Relaxed structures: P21/c Co2Al9(001) on Fm-3m Al(100)

1 cell of Co2Al9(001) on 5 of Al(100), with [010] along [01-3]; the film is strained by +2.6% and +1.2% in the plane and −0.7% along its normal. The learned potential PET-MAD placed the film on the substrate, for up to three pairs of terminations. DFT then relaxed up to 6 Å on each side of the interface, with the rest of the substrate held and the rest of the film rigid, and the same atoms of each slab alone.

The interface (57 Al and 6 Co atoms), relaxed in r2SCAN+rVV10:
63
Lattice="2.8127 5.6254 0 -5.6254 2.8127 0 0 0 35.84" pbc="T T F"
Al -1.409 1.403 6.647
Al -4.221 4.216 6.647
Al -1.409 4.216 6.647
Al 1.404 4.216 6.647
Al -1.409 7.028 6.647
Al -2.815 2.811 8.677
Al -0.002 2.811 8.677
Al -2.815 5.624 8.677
Al -0.003 5.624 8.677
Al 2.81 5.624 8.677
Al -1.407 1.406 10.691
Al -4.219 4.219 10.691
Al -1.407 4.219 10.691
Al 1.406 4.219 10.691
Al -1.407 7.031 10.691
Al -2.804 2.826 12.672
Al 0.002 2.811 12.681
Al -2.81 5.609 12.668
Al 0.016 5.624 12.672
Al 2.8 5.628 12.676
Al -1.399 7.035 14.607
Al -1.404 1.447 14.69
Al -4.244 4.218 14.665
Al -1.368 4.213 14.666
Al 1.402 4.203 14.657
Al -2.85 2.825 16.646
Al -2.793 5.603 16.552
Al 0.033 5.646 16.61
Al -2.82 8.404 16.59
Al -0.01 2.773 16.948
Co -1.438 6.987 18.042
Al 1.782 4.265 18.652
Al -1.528 4.601 18.671
Al -1.873 1.296 18.838
Al -4.247 3.692 18.84
Co -0.03 2.791 19.413
Al -1.454 7.04 20.461
Al 0.246 4.813 20.82
Al -3.714 5.43 20.804
Al -2.051 3.241 20.87
Al -0.361 1.058 21.168
Co -1.779 5.297 22.207
Al -3.227 7.231 22.711
Al 0.05 6.823 22.753
Al -0.255 3.462 23.05
Al -3.616 3.907 23.066
Co -0.393 1.092 23.609
Al -1.826 5.308 24.637
Al 0.941 5.246 24.928
Al -4.74 2.429 24.972
Al -1.991 2.417 24.978
Al 0.807 2.383 25.391
Co -0.628 6.599 26.34
Al -3.021 6.59 26.938
Al -0.739 4.228 26.954
Al -1.097 0.865 27.132
Al -3.356 3.313 27.148
Co 0.745 2.361 27.905
Al -0.671 6.599 28.755
Al 1.079 4.439 29.097
Al -1.3 2.738 29.154
Al -5.157 3.154 29.23
Al -2.814 4.948 29.186

The strained slab of P21/c Co2Al9(001) alone (27 Al and 6 Co atoms), relaxed in r2SCAN+rVV10:
33
Lattice="2.8127 5.6254 0 -5.6254 2.8127 0 0 0 25.6" pbc="T T F"
Co -1.448 6.968 7.266
Al -0.856 4.757 7.37
Al -3.649 6.348 7.386
Al -2.05 1.87 7.612
Al -4.91 3.515 7.639
Co -0.026 2.81 8.437
Al -1.465 7.042 9.532
Al 0.272 4.834 9.865
Al -1.963 3.295 9.959
Al -3.848 5.432 9.979
Al -0.459 1.059 10.209
Co -1.809 5.3 11.263
Al 0.054 6.821 11.795
Al -3.201 7.268 11.771
Al -0.262 3.489 12.134
Al -3.617 3.863 12.127
Co -0.405 1.108 12.681
Al -1.838 5.324 13.709
Al -4.752 2.445 14.044
Al 0.929 5.262 14
Al -2.003 2.433 14.05
Al 0.795 2.399 14.462
Co -0.64 6.615 15.411
Al -0.751 4.244 16.026
Al -3.033 6.606 16.009
Al -1.109 0.881 16.204
Al -3.367 3.328 16.22
Co 0.733 2.377 16.976
Al -0.683 6.615 17.827
Al -1.312 2.753 18.226
Al 1.067 4.455 18.169
Al -5.168 3.17 18.302
Al -2.826 4.964 18.258

The interface (57 Al and 6 Co atoms), relaxed in r2SCAN+rVV10:
63
Lattice="2.8127 5.6254 0 -5.6254 2.8127 0 0 0 36" pbc="T T F"
Al -1.409 1.403 6.553
Al -4.221 4.216 6.553
Al -1.409 4.216 6.553
Al 1.404 4.216 6.553
Al -1.409 7.028 6.553
Al -2.815 2.811 8.583
Al -0.002 2.811 8.583
Al -2.815 5.624 8.583
Al -0.003 5.624 8.583
Al 2.81 5.624 8.583
Al -1.407 1.406 10.597
Al -4.219 4.219 10.597
Al -1.407 4.219 10.597
Al 1.406 4.219 10.597
Al -1.407 7.031 10.597
Al -5.622 2.811 12.581
Al -2.81 2.815 12.579
Al 0 2.815 12.585
Al -2.809 5.623 12.582
Al 0.004 5.628 12.581
Al -1.397 1.406 14.542
Al -4.23 4.228 14.549
Al -1.396 4.233 14.545
Al -1.406 7.021 14.541
Al 1.408 4.221 14.564
Al -2.804 2.821 16.491
Al 2.799 5.608 16.544
Al 0.003 2.859 16.572
Al -2.838 5.635 16.553
Al 0.035 5.622 16.555
Al -1.373 1.431 18.51
Al -4.226 4.203 18.494
Al -1.434 4.246 18.549
Al -1.392 7.02 18.454
Al 1.399 4.192 18.856
Co -2.837 2.784 19.929
Al -5.247 2.866 20.551
Al -0.12 6.024 20.57
Al -0.468 2.726 20.734
Al -2.84 5.115 20.735
Co 1.373 4.215 21.321
Al -2.877 2.844 22.354
Al -1.173 0.61 22.719
Al -2.318 6.85 22.718
Al -0.653 4.669 22.78
Al 1.041 2.467 23.062
Co -0.386 6.727 24.11
Al -1.375 2.633 24.632
Al -4.659 3.026 24.64
Al 1.113 4.919 24.963
Al -2.221 5.357 25.008
Co 0.984 2.528 25.509
Al -0.393 6.687 26.531
Al -0.49 1.174 26.815
Al -3.373 3.79 26.853
Al -0.66 3.929 26.875
Al -3.456 6.642 27.22
Co -2.068 2.443 28.316
Al 1.143 5.818 29.056
Al -1.416 7.434 29.058
Al 0.049 2.862 29.293
Al -2.569 4.515 29.353
Co -3.496 6.591 29.484

The strained slab of P21/c Co2Al9(001) alone (27 Al and 6 Co atoms), relaxed in r2SCAN+rVV10:
33
Lattice="2.8127 5.6254 0 -5.6254 2.8127 0 0 0 24" pbc="T T F"
Al -1.27 1.321 6.542
Al -4.274 4.255 6.512
Al -1.492 6.919 6.461
Al -1.35 4.291 6.589
Al 1.392 4.164 6.961
Co -2.823 2.752 7.753
Al -5.213 2.856 8.578
Al -0.116 6.01 8.572
Al -0.46 2.695 8.748
Al -2.803 5.095 8.75
Co 1.384 4.198 9.381
Al -2.853 2.807 10.31
Al -1.157 0.598 10.741
Al -0.649 4.655 10.797
Al -2.316 6.845 10.762
Al 1.059 2.455 11.077
Co -0.366 6.718 12.124
Al -1.355 2.624 12.647
Al -4.639 3.017 12.655
Al 1.133 4.91 12.978
Al -2.201 5.348 13.023
Co 1.004 2.519 13.523
Al -0.372 6.678 14.546
Al -0.47 1.165 14.83
Al -3.353 3.781 14.868
Al -0.64 3.919 14.89
Al -3.436 6.633 15.235
Co -2.048 2.434 16.331
Al 1.163 5.809 17.071
Al -1.395 7.424 17.073
Al 0.069 2.853 17.308
Al -2.549 4.506 17.368
Co -3.476 6.582 17.499
